Relaxed structures from a DFT study of interstitial H near the interface of SiO2 on Si0.5Ge0.5(001) strained to Si

They can include metastable forms and reference structures, such as a clean host or a free molecule. Learned potentials proposed many of the starting structures, and made any amorphous part.

A periodic cell (Ge44H7O69Si89, net moment 1 μB), relaxed in r2SCAN:
209
Lattice="10.8886 0 0 0 10.8886 0 0.5626 0.159 30.5215" pbc="T T T"
O 2.85 8.17 0.125
O 8.368 2.679 0.239
Si 4.379 4.152 0.618
Si 1.677 7.095 0.574
Si 3.922 9.332 0.614
Si 1.305 1.251 0.689
Si 7.271 1.554 0.749
Si 7.478 7.37 0.728
Si 9.116 9.117 0.718
Si 9.437 3.795 0.824
Si 2.783 5.402 1.856
Ge 0.11 8.243 1.933
Ge 5.605 8.241 1.929
Ge 5.706 2.812 2.032
Si 8.296 5.521 1.959
Si 2.799 10.894 1.985
Si 8.266 10.832 2.101
Ge 0.096 2.645 2.161
Ge 4.206 1.401 3.344
Ge 4.188 6.775 3.29
Si 1.52 4.093 3.388
Si 7.007 4.196 3.432
Ge 9.697 6.801 3.409
Si 1.455 9.568 3.392
Ge 9.605 1.28 3.543
Si 6.865 9.564 3.469
Si 2.829 8.186 4.694
Si 2.878 2.775 4.781
Si 8.311 2.814 4.805
Ge 0.156 5.408 4.842
Ge 5.546 5.448 4.816
Si 8.293 8.202 4.777
Ge 0.129 10.819 4.914
Ge 5.517 10.91 4.855
Ge 1.534 1.39 6.214
Ge 6.948 1.458 6.185
Si 4.185 4.1 6.226
Si 9.65 4.079 6.25
Ge 1.552 6.833 6.206
Ge 6.97 6.834 6.212
Si 4.099 9.518 6.161
Si 9.594 9.492 6.258
Si 8.286 0.063 7.558
Ge 5.572 2.785 7.648
Si 2.863 5.436 7.636
Si 8.286 5.413 7.622
Ge 5.497 8.21 7.552
Ge 11.021 8.184 7.645
Si 2.827 10.857 7.615
Ge 0.151 2.751 7.66
Si 6.697 9.812 8.768
Ge 4.15 1.381 9.005
Ge 9.703 6.704 9.031
Si 1.513 9.526 9.046
Ge 9.632 1.347 9.062
Si 1.563 4.071 9.052
Si 6.983 4.088 9.06
Ge 4.209 6.811 9.062
H 7.596 8.809 9.71
Si 2.881 2.751 10.452
Si 8.312 2.75 10.473
Ge 11.066 5.343 10.469
Ge 5.609 5.41 10.474
Si 2.856 8.201 10.452
Ge 11.026 10.834 10.476
Ge 5.508 10.936 10.452
Si 8.536 7.906 10.662
Ge 1.574 1.338 11.861
Ge 6.935 1.386 11.875
Si 9.676 4.043 11.899
Si 4.236 4.058 11.876
Ge 1.56 6.763 11.856
Si 4.187 9.548 11.854
Si 9.675 9.47 11.895
Ge 7.005 6.713 11.966
Ge 5.605 8.232 13.216
Si 8.229 10.783 13.186
Ge 11.084 2.703 13.279
Si 2.93 5.398 13.269
Ge 11.019 8.096 13.266
Si 2.887 10.864 13.329
Ge 5.584 2.775 13.383
Si 8.359 5.344 13.353
Ge 9.618 1.221 14.518
Ge 4.289 6.832 14.643
Si 1.51 9.421 14.602
Si 1.608 4.059 14.666
Si 6.934 9.52 14.693
Ge 4.192 1.375 14.83
Si 7.037 4.093 14.801
Ge 9.664 6.753 14.781
Si 10.957 10.697 15.877
Si 8.402 2.616 16.008
Si 2.844 8.146 16.011
Ge 11.153 5.368 16.116
Ge 5.837 5.69 16.14
Si 8.291 8.213 16.096
Si 3.044 2.975 16.226
Ge 5.64 10.875 16.196
O 1.095 0.883 16.57
Si 10.105 3.591 17.272
Si 4.256 4.575 17.372
Si 1.858 6.554 17.425
Si 4.011 9.591 17.389
Si 9.467 9.723 17.39
Si 7.345 1.13 17.459
Si 0.829 1.984 17.729
O 2.327 2.629 17.72
Ge 6.97 7.164 17.791
O 3.092 5.6 17.938
O 8.432 10.883 17.951
H 3.087 10.54 18.071
O 5.046 3.932 18.642
H 9.679 3.979 18.628
O 10.034 8.928 18.71
O 6.843 1.974 18.765
O 1.146 7.173 18.752
Si 5.374 8.545 18.912
O 0.359 1.168 19.046
Si 6.354 3.379 19.405
O 7.574 4.456 19.435
O 9.625 6.386 19.491
Si 10.669 7.639 19.472
Si 8.04 6.009 19.667
O 5.98 9.834 19.755
O 4.783 7.517 20.055
Si 10.954 1.216 20.632
O 5.879 3.101 20.909
O 9.362 1.162 20.991
O 11.067 8.117 20.966
O 0.699 2.594 21.158
O 7.76 6.324 21.25
Si 5.669 10.401 21.247
O 4.675 0.782 21.301
O 0.732 10.761 21.265
O 3.284 2.967 21.518
Si 4.582 7.664 21.661
Si 4.739 2.337 21.755
O 1.609 4.965 21.891
Si 10.96 9.426 21.91
O 7.065 10.892 21.87
O 3.053 7.272 22.008
Si 8.624 0.251 22.125
Si 1.803 3.345 22.059
O 4.958 9.192 22.071
O 9.38 9.708 22.16
O 5.534 6.66 22.487
Si 7.034 6.105 22.688
Si 2.343 6.067 22.821
O 7.017 4.545 23.145
O 5.226 2.524 23.291
O 0.811 9.154 23.311
O 8.771 0.983 23.55
O 1.531 2.827 23.562
O 3.49 5.238 23.608
O 1.351 6.673 23.937
O 7.717 6.968 23.876
Si 6.228 3.502 24.113
H 1.985 3.235 24.307
Si 0.68 8.041 24.472
O 10.032 7.728 24.766
Si 8.116 1.212 25.002
O 7.23 2.566 24.965
Si 3.938 5.124 25.146
O 5.364 4.377 25.168
Si 8.591 7.214 25.215
O 7.214 10.802 25.408
O 2.768 4.208 25.805
O 4.048 6.584 25.817
O 1.369 8.578 25.812
O 9.343 1.432 26.03
O 8.718 5.807 26.024
O 7.971 8.366 26.18
O 5.452 8.837 26.186
H 2.813 10.593 26.331
Si 6.896 9.559 26.41
O 0.778 2.692 26.647
Si 4.562 7.674 26.902
Si 2.155 9.432 26.937
Si 10.18 2.24 27.143
Si 2.054 3.569 27.106
O 9.38 3.613 27.49
Si 8.983 5.19 27.497
O 3.281 8.418 27.558
O 3.14 2.623 27.832
O 5.301 4.172 27.912
O 6.922 10.183 27.912
O 5.441 6.852 27.998
O 1.644 4.784 28.078
O 1.112 9.958 28.062
O 5.404 1.47 28.238
O 10.201 6.042 28.179
O 7.622 5.353 28.349
O 10.383 1.202 28.377
Si 4.588 2.837 28.512
Si 6.035 5.464 28.591
Si 6.169 0.245 28.984
Si 0.597 5.543 29.042
Si 11.031 10.77 29.071
O 9.903 9.76 29.662
O 1.414 6.739 29.762
H 7.727 7.307 29.821
O 5.1 10.23 29.805
O 7.255 0.926 29.961
O 4.431 3.139 30.098
O 10.922 4.479 30.109
H 2.419 2.3 30.191
O 5.742 5.405 30.192
O 0.949 0.322 30.397

A periodic cell (Ge44H7O69Si89, charge +1), relaxed in r2SCAN:
209
Lattice="10.8886 0 0 0 10.8886 0 0.5626 0.159 30.5215" pbc="T T T"
O 2.872 8.149 0.13
O 8.385 2.659 0.245
Si 4.398 4.135 0.611
Si 1.697 7.075 0.569
Si 3.941 9.313 0.609
Si 1.319 1.227 0.688
Si 7.287 1.533 0.743
Si 7.506 7.334 0.735
Si 9.142 9.086 0.719
Si 9.455 3.774 0.825
Si 2.804 5.383 1.85
Ge 0.143 8.223 1.943
Ge 5.632 8.22 1.918
Ge 5.723 2.79 2.03
Si 8.315 5.484 1.978
Si 2.815 10.87 1.988
Si 8.282 10.802 2.09
Ge 0.116 2.625 2.159
Ge 4.223 1.38 3.343
Ge 4.22 6.752 3.275
Si 1.542 4.072 3.378
Ge 9.719 6.782 3.405
Si 1.495 9.542 3.411
Ge 9.63 1.24 3.524
Si 7.025 4.148 3.454
Si 6.883 9.544 3.465
Si 2.904 8.171 4.705
Si 8.323 2.73 4.816
Si 2.895 2.757 4.776
Ge 0.176 5.386 4.827
Ge 5.558 5.423 4.812
Si 8.314 8.182 4.769
Ge 0.151 10.8 4.913
Ge 5.536 10.889 4.855
Ge 1.556 1.372 6.21
Ge 6.969 1.383 6.235
Si 9.678 4.02 6.208
Si 4.202 4.076 6.225
Ge 1.611 6.797 6.164
Ge 6.974 6.827 6.198
Si 4.162 9.502 6.206
Si 9.604 9.481 6.253
Si 8.262 5.331 7.542
Ge 5.59 2.766 7.647
Si 2.88 5.414 7.634
Ge 0.222 8.205 7.57
Ge 5.575 8.2 7.629
Si 2.846 10.849 7.617
Si 8.3 10.867 7.642
Ge 0.17 2.73 7.657
Ge 9.917 6.5 8.759
Ge 4.171 1.367 9.01
Si 1.574 4.055 9.048
Si 6.894 9.602 9.038
Ge 9.637 1.353 9.064
Si 6.982 4.082 9.068
Ge 4.201 6.806 9.058
Si 1.525 9.532 9.057
H 8.929 7.496 9.639
Si 2.897 2.74 10.457
Si 8.305 2.749 10.477
Ge 0.199 5.332 10.501
Ge 5.594 5.417 10.468
Si 2.864 8.212 10.456
Ge 5.522 10.925 10.468
Ge 11.031 10.858 10.474
Si 8.095 8.375 10.617
Ge 1.558 1.367 11.87
Ge 6.906 1.419 11.892
Si 4.219 4.078 11.882
Si 9.642 4.062 11.9
Ge 1.548 6.803 11.861
Ge 6.948 6.79 11.936
Si 9.629 9.543 11.886
Si 4.159 9.582 11.873
Ge 10.957 8.113 13.241
Ge 5.552 8.263 13.248
Si 8.205 10.841 13.218
Ge 11.063 2.737 13.283
Si 2.906 5.422 13.271
Si 8.344 5.42 13.32
Si 2.857 10.898 13.341
Ge 5.557 2.808 13.396
Ge 9.597 1.275 14.541
Si 1.454 9.452 14.577
Si 1.589 4.085 14.67
Ge 4.248 6.853 14.663
Si 6.911 9.548 14.701
Ge 4.17 1.4 14.842
Si 7.013 4.158 14.773
Ge 9.639 6.784 14.795
Si 10.93 10.732 15.881
Si 8.369 2.678 16.006
Si 2.791 8.18 15.997
Ge 11.13 5.387 16.118
Ge 5.814 5.724 16.146
Si 8.265 8.246 16.107
Si 3.023 3.002 16.235
Ge 5.611 10.895 16.205
O 1.085 0.905 16.565
Si 10.085 3.613 17.282
Si 4.234 4.605 17.38
Si 1.828 6.586 17.422
Si 3.971 9.61 17.387
Si 9.443 9.761 17.398
Si 7.311 1.171 17.451
Si 0.81 1.999 17.734
O 2.302 2.657 17.722
Ge 6.947 7.192 17.798
O 3.069 5.639 17.924
O 8.41 10.933 17.931
H 3.053 10.568 18.065
H 9.67 4.011 18.638
O 5.018 3.969 18.652
O 1.115 7.211 18.74
O 10.005 8.964 18.714
O 6.807 2.008 18.754
Si 5.34 8.563 18.914
O 11.226 1.175 19.041
Si 6.328 3.409 19.412
O 7.553 4.481 19.42
O 9.602 6.418 19.477
Si 10.643 7.672 19.475
Si 8.022 6.029 19.673
O 5.942 9.86 19.739
O 4.769 7.527 20.056
Si 10.943 1.23 20.634
O 5.864 3.125 20.913
O 9.353 1.176 20.992
O 11.052 8.139 20.964
O 0.693 2.612 21.14
Si 5.654 10.417 21.244
O 4.666 0.801 21.3
O 7.751 6.331 21.253
O 0.726 10.778 21.265
O 3.273 2.982 21.522
Si 4.574 7.674 21.667
Si 4.728 2.353 21.763
O 1.599 4.978 21.894
Si 10.955 9.445 21.918
O 7.06 10.896 21.851
O 3.047 7.279 22.011
Si 8.614 0.264 22.126
Si 1.79 3.358 22.057
O 4.949 9.205 22.065
O 9.376 9.725 22.169
O 5.532 6.675 22.489
Si 7.028 6.111 22.697
Si 2.339 6.074 22.827
O 7.009 4.551 23.149
O 5.221 2.531 23.296
O 0.814 9.164 23.311
O 8.751 0.998 23.55
O 1.507 2.831 23.554
O 3.485 5.241 23.611
O 1.352 6.683 23.945
O 7.722 6.969 23.88
Si 6.223 3.507 24.122
H 1.966 3.226 24.303
Si 0.683 8.053 24.475
O 10.035 7.742 24.769
Si 8.105 1.214 25.008
O 7.22 2.569 24.979
Si 3.93 5.121 25.149
O 5.36 4.384 25.175
Si 8.599 7.214 25.216
O 7.208 10.798 25.41
O 2.765 4.194 25.804
O 4.034 6.577 25.83
O 1.375 8.592 25.813
O 9.335 1.426 26.036
O 8.737 5.806 26.023
O 7.973 8.359 26.185
O 5.453 8.826 26.186
H 2.831 10.6 26.341
Si 6.897 9.55 26.407
O 0.782 2.67 26.655
Si 4.561 7.667 26.906
Si 2.167 9.437 26.939
Si 10.179 2.228 27.146
Si 2.056 3.554 27.105
O 9.39 3.607 27.498
Si 8.992 5.184 27.495
O 3.285 8.419 27.567
O 3.144 2.612 27.838
O 5.306 4.163 27.916
O 6.927 10.168 27.913
O 5.439 6.845 28.006
O 1.647 4.769 28.079
O 1.127 9.96 28.07
O 5.412 1.46 28.238
O 10.204 6.034 28.193
O 7.627 5.348 28.343
O 10.376 1.189 28.385
Si 4.595 2.826 28.508
Si 6.041 5.457 28.585
Si 6.178 0.234 28.979
Si 0.605 5.531 29.041
Si 11.036 10.76 29.072
O 9.92 9.733 29.668
O 1.425 6.725 29.767
H 7.761 7.262 29.829
O 5.11 10.224 29.811
O 7.265 0.911 29.961
O 4.446 3.121 30.1
O 10.939 4.472 30.122
H 2.445 2.269 30.192
O 5.76 5.391 30.194
O 0.941 0.311 30.411

A periodic cell (Ge44H7O69Si89, charge +1), relaxed in r2SCAN:
209
Lattice="10.8886 0 0 0 10.8886 0 0.5626 0.159 30.5215" pbc="T T T"
O 2.859 8.151 0.132
O 8.375 2.659 0.247
Si 4.386 4.136 0.615
Si 1.685 7.076 0.571
Si 3.93 9.313 0.613
Si 1.309 1.228 0.694
Si 7.277 1.533 0.746
Si 7.489 7.333 0.744
Si 9.126 9.087 0.723
Si 9.444 3.775 0.827
Si 2.789 5.384 1.852
Ge 0.127 8.222 1.943
Ge 5.613 8.218 1.928
Ge 5.712 2.788 2.03
Si 8.304 5.484 1.982
Si 2.805 10.87 1.991
Si 8.27 10.804 2.095
Ge 0.103 2.627 2.165
Ge 4.213 1.381 3.345
Ge 4.193 6.753 3.286
Si 1.529 4.076 3.384
Ge 9.706 6.782 3.411
Si 1.477 9.543 3.408
Ge 9.615 1.244 3.531
Si 7.011 4.145 3.454
Si 6.871 9.543 3.468
Si 2.858 8.164 4.718
Si 8.314 2.738 4.823
Si 2.883 2.757 4.776
Ge 0.165 5.39 4.837
Ge 5.542 5.419 4.807
Si 8.299 8.182 4.774
Ge 0.14 10.801 4.912
Ge 5.526 10.89 4.856
Ge 1.542 1.374 6.211
Ge 6.958 1.386 6.237
Si 9.661 4.033 6.218
Si 4.186 4.077 6.225
Ge 1.559 6.813 6.206
Ge 6.962 6.809 6.192
Si 4.13 9.506 6.187
Si 9.603 9.477 6.252
Ge 5.577 2.765 7.645
Si 2.861 5.417 7.631
Si 8.277 5.356 7.559
Ge 5.541 8.193 7.586
Ge 11.025 8.175 7.632
Si 2.829 10.846 7.615
Si 8.295 10.858 7.63
Ge 0.158 2.737 7.653
Ge 4.173 1.354 9.004
Si 1.541 4.081 9.047
Si 6.978 4.086 9.048
Ge 9.649 6.69 8.953
Ge 4.195 6.805 9.05
Si 1.51 9.521 9.048
Si 6.889 9.562 8.994
Ge 9.628 1.352 9.061
Si 8.092 7.962 10.2
Si 2.912 2.771 10.435
Si 2.858 8.211 10.45
Ge 5.538 10.891 10.447
Si 8.306 2.76 10.467
Ge 5.609 5.426 10.461
Ge 11.025 5.377 10.455
Ge 0.212 10.926 10.47
H 9.255 8.873 10.799
Ge 1.543 6.78 11.833
Ge 1.615 1.41 11.882
Ge 6.9 1.418 11.858
Si 4.233 4.088 11.873
Si 9.665 4.061 11.888
Ge 6.991 6.801 11.932
Si 4.166 9.574 11.861
Si 9.807 9.695 12.04
Ge 5.573 8.262 13.225
Si 8.168 10.843 13.213
Ge 11.077 2.741 13.28
Si 2.909 5.42 13.261
Si 8.363 5.405 13.31
Ge 11.01 8.087 13.274
Si 2.884 10.898 13.339
Ge 5.565 2.803 13.381
Ge 9.616 1.255 14.521
Ge 4.273 6.845 14.642
Si 1.496 9.452 14.594
Si 1.598 4.086 14.672
Si 6.91 9.533 14.708
Ge 4.186 1.403 14.841
Si 7.026 4.148 14.76
Ge 9.64 6.776 14.798
Si 10.946 10.721 15.88
Si 8.386 2.665 15.988
Si 2.83 8.17 16
Ge 11.142 5.39 16.12
Ge 5.827 5.712 16.138
Si 8.272 8.239 16.11
Si 3.03 2.999 16.235
Ge 5.623 10.897 16.205
O 1.086 0.91 16.56
Si 10.093 3.611 17.271
Si 7.329 1.168 17.445
Si 4.246 4.6 17.378
Si 1.845 6.585 17.422
Si 3.99 9.611 17.391
Si 9.456 9.755 17.396
Si 0.816 1.999 17.734
O 2.311 2.652 17.722
Ge 6.954 7.182 17.799
O 3.082 5.634 17.924
O 8.427 10.931 17.927
H 3.06 10.563 18.058
O 5.034 3.967 18.648
H 9.656 4.001 18.621
O 6.828 2.01 18.744
O 1.13 7.212 18.737
O 10.016 8.958 18.712
Si 5.354 8.562 18.918
O 11.228 1.174 19.039
Si 6.342 3.405 19.41
O 7.565 4.479 19.425
O 9.615 6.413 19.476
Si 10.656 7.668 19.474
Si 8.035 6.026 19.676
O 5.962 9.855 19.744
O 4.774 7.528 20.054
Si 10.949 1.23 20.634
O 5.875 3.114 20.908
O 9.358 1.18 20.995
O 11.063 8.137 20.962
O 0.703 2.612 21.134
Si 5.663 10.416 21.246
O 4.669 0.796 21.294
O 7.762 6.331 21.255
O 0.729 10.777 21.262
O 3.282 2.984 21.511
Si 4.579 7.673 21.666
Si 4.733 2.349 21.757
O 1.606 4.978 21.891
Si 10.957 9.444 21.915
O 7.063 10.905 21.855
O 3.052 7.279 22.01
Si 8.619 0.264 22.127
Si 1.799 3.358 22.052
O 4.957 9.203 22.065
O 9.376 9.722 22.155
O 5.537 6.67 22.483
Si 7.033 6.109 22.697
Si 2.342 6.075 22.828
O 7.011 4.548 23.147
O 5.223 2.529 23.29
O 0.807 9.165 23.313
O 1.519 2.825 23.547
O 8.762 0.986 23.556
O 3.486 5.242 23.613
O 1.352 6.685 23.941
O 7.722 6.968 23.881
Si 6.224 3.503 24.119
H 1.971 3.222 24.3
Si 0.681 8.053 24.477
O 10.034 7.737 24.774
Si 8.106 1.208 25.009
O 7.222 2.564 24.971
O 5.359 4.378 25.173
Si 3.93 5.118 25.152
Si 8.596 7.213 25.221
O 7.204 10.796 25.41
O 2.762 4.192 25.805
O 4.035 6.573 25.832
O 1.375 8.593 25.813
O 9.331 1.422 26.042
O 8.728 5.804 26.026
O 7.969 8.36 26.186
O 5.448 8.825 26.188
Si 6.891 9.55 26.409
H 2.824 10.601 26.356
O 0.775 2.672 26.653
Si 4.557 7.665 26.909
Si 2.161 9.435 26.946
Si 2.049 3.554 27.106
Si 10.174 2.227 27.15
O 9.383 3.605 27.5
Si 8.983 5.181 27.499
O 3.28 8.414 27.569
O 3.135 2.611 27.84
O 5.297 4.163 27.918
O 6.92 10.17 27.914
O 5.434 6.845 28.01
O 1.639 4.769 28.079
O 1.117 9.951 28.076
O 5.403 1.459 28.243
O 10.196 6.033 28.194
O 7.619 5.345 28.347
O 10.375 1.189 28.388
Si 4.585 2.825 28.512
Si 6.033 5.455 28.59
Si 6.17 0.233 28.982
Si 0.596 5.53 29.044
Si 11.028 10.757 29.078
O 9.907 9.736 29.672
O 1.416 6.725 29.767
H 7.746 7.258 29.838
O 5.104 10.22 29.813
O 7.258 0.909 29.963
O 4.433 3.122 30.103
O 10.929 4.471 30.123
H 2.434 2.272 30.2
O 5.749 5.391 30.197
O 0.936 0.308 30.415

A periodic cell (Ge44H7O69Si89, net moment 1 μB), relaxed in r2SCAN:
209
Lattice="10.8886 0 0 0 10.8886 0 0.5626 0.159 30.5215" pbc="T T T"
O 2.859 8.15 0.135
O 8.374 2.66 0.25
Si 4.391 4.137 0.627
Si 1.687 7.075 0.587
Si 3.931 9.312 0.624
Si 1.313 1.231 0.703
Si 7.496 7.342 0.747
Si 9.132 9.094 0.735
Si 7.277 1.535 0.759
Si 9.445 3.773 0.836
Si 2.795 5.384 1.866
Ge 5.619 8.221 1.935
Ge 5.714 2.791 2.045
Si 8.308 5.491 1.985
Ge 0.129 8.223 1.958
Si 2.804 10.87 2
Si 8.274 10.809 2.11
Ge 0.103 2.622 2.174
Ge 4.206 6.755 3.295
Ge 4.211 1.38 3.355
Si 1.529 4.073 3.393
Ge 9.706 6.782 3.426
Si 1.479 9.545 3.425
Si 7.017 4.157 3.46
Si 6.874 9.544 3.481
Ge 9.616 1.248 3.552
Si 2.874 8.167 4.724
Si 2.882 2.755 4.789
Si 8.319 2.76 4.834
Ge 0.172 5.389 4.85
Ge 5.553 5.426 4.827
Si 8.302 8.185 4.793
Ge 0.133 10.791 4.936
Ge 5.527 10.895 4.866
Ge 1.538 1.373 6.224
Ge 6.959 1.407 6.23
Si 4.187 4.08 6.234
Si 9.661 4.051 6.247
Ge 1.574 6.817 6.202
Ge 6.966 6.819 6.22
Si 4.138 9.509 6.204
Si 9.594 9.473 6.289
Si 2.863 5.418 7.637
Si 8.287 5.38 7.602
Ge 0.148 8.143 7.644
Ge 5.546 8.202 7.62
Si 2.825 10.842 7.63
Si 8.26 10.874 7.636
Ge 0.151 2.729 7.672
Ge 5.578 2.77 7.652
Ge 4.171 1.355 9.007
Ge 9.672 6.69 9.011
Si 6.879 9.579 9.02
Ge 9.624 1.331 9.075
Si 1.553 4.068 9.052
Si 6.981 4.085 9.058
Ge 4.197 6.799 9.061
Si 1.497 9.518 9.058
H 9.276 9.267 9.293
Si 8.434 8.3 10.263
Si 2.91 2.759 10.446
Si 8.306 2.752 10.476
Ge 11.046 5.349 10.467
Ge 5.635 5.443 10.468
Si 2.854 8.206 10.455
Ge 11.036 10.85 10.507
Ge 5.526 10.899 10.46
Ge 1.535 6.78 11.847
Ge 7.061 6.862 11.837
Ge 1.582 1.38 11.858
Ge 6.911 1.403 11.877
Si 4.245 4.094 11.867
Si 9.664 4.056 11.897
Si 9.619 9.503 11.883
Si 4.161 9.571 11.869
Ge 10.971 8.112 13.241
Ge 5.613 8.257 13.188
Si 8.213 10.82 13.201
Ge 11.081 2.731 13.278
Si 2.918 5.422 13.254
Si 8.354 5.433 13.28
Si 2.869 10.899 13.332
Ge 5.57 2.805 13.378
Ge 9.613 1.255 14.518
Ge 4.291 6.855 14.616
Si 1.473 9.449 14.569
Si 1.604 4.085 14.661
Si 7.033 4.161 14.742
Si 6.915 9.546 14.69
Ge 4.182 1.404 14.83
Ge 9.649 6.776 14.779
Si 10.944 10.722 15.872
Si 8.387 2.674 15.976
Si 2.828 8.174 15.968
Ge 11.141 5.387 16.106
Ge 5.829 5.717 16.122
Si 8.275 8.242 16.091
Si 3.033 3.001 16.226
Ge 5.621 10.896 16.193
O 1.093 0.893 16.571
Si 10.094 3.611 17.262
Si 7.327 1.174 17.429
Si 4.246 4.608 17.362
Si 1.847 6.588 17.396
Si 3.986 9.606 17.374
Si 9.449 9.758 17.382
Si 0.818 2.001 17.723
O 2.311 2.655 17.717
Ge 6.957 7.186 17.783
O 3.082 5.64 17.916
O 8.422 10.936 17.921
H 3.061 10.548 18.064
O 5.034 3.982 18.642
H 9.673 4.001 18.619
O 6.825 2.013 18.737
O 1.13 7.223 18.714
O 10.006 8.967 18.711
Si 5.353 8.556 18.899
O 11.237 1.189 19.044
Si 6.342 3.412 19.395
O 7.568 4.482 19.429
O 9.619 6.416 19.473
Si 10.658 7.674 19.452
Si 8.035 6.034 19.661
O 5.958 9.849 19.738
O 4.773 7.528 20.049
Si 10.947 1.233 20.631
O 5.872 3.118 20.896
O 11.071 8.136 20.947
O 9.357 1.176 20.993
O 0.693 2.609 21.159
O 7.767 6.338 21.248
Si 5.661 10.412 21.235
O 4.671 0.796 21.291
O 0.728 10.778 21.261
O 3.28 2.977 21.513
Si 4.737 2.35 21.745
Si 4.582 7.673 21.657
O 1.609 4.975 21.896
Si 10.958 9.438 21.899
O 7.062 10.897 21.853
O 3.056 7.278 22.012
Si 8.618 0.255 22.118
Si 1.8 3.355 22.059
O 4.954 9.203 22.063
O 9.376 9.713 22.146
O 5.54 6.674 22.482
Si 7.038 6.114 22.686
Si 2.346 6.075 22.827
O 7.016 4.553 23.141
O 5.228 2.533 23.281
O 0.806 9.16 23.301
O 8.762 0.971 23.552
O 1.532 2.832 23.561
O 3.489 5.242 23.616
O 1.353 6.683 23.94
O 7.725 6.968 23.879
Si 6.229 3.506 24.108
H 1.991 3.234 24.306
Si 0.682 8.053 24.468
O 10.037 7.74 24.775
Si 8.111 1.208 25.003
O 7.229 2.566 24.958
O 5.366 4.376 25.168
Si 3.938 5.118 25.153
Si 8.598 7.216 25.218
O 7.205 10.801 25.418
O 2.771 4.196 25.812
O 4.045 6.575 25.831
O 1.382 8.599 25.801
O 9.338 1.429 26.031
O 8.732 5.809 26.028
O 7.97 8.364 26.183
O 5.45 8.828 26.196
Si 6.894 9.554 26.416
H 2.831 10.599 26.358
O 0.781 2.677 26.655
Si 4.561 7.665 26.913
Si 2.161 9.434 26.944
Si 10.179 2.229 27.147
Si 2.055 3.557 27.113
O 9.385 3.607 27.492
Si 8.988 5.184 27.501
O 3.277 8.409 27.566
O 3.141 2.613 27.843
O 5.302 4.162 27.918
O 6.923 10.172 27.921
O 5.438 6.843 28.011
O 1.643 4.773 28.083
O 1.109 9.949 28.064
O 5.406 1.458 28.246
O 10.203 6.032 28.195
O 7.623 5.345 28.346
O 10.375 1.187 28.38
Si 4.591 2.826 28.52
Si 6.037 5.453 28.597
Si 6.171 0.233 28.994
Si 0.6 5.528 29.054
Si 11.031 10.758 29.078
O 9.913 9.742 29.679
O 1.418 6.722 29.777
H 7.754 7.272 29.839
O 5.102 10.218 29.816
O 7.258 0.912 29.971
O 4.441 3.125 30.106
O 10.926 4.462 30.12
H 2.441 2.283 30.216
O 5.754 5.389 30.2
O 0.953 0.316 30.398
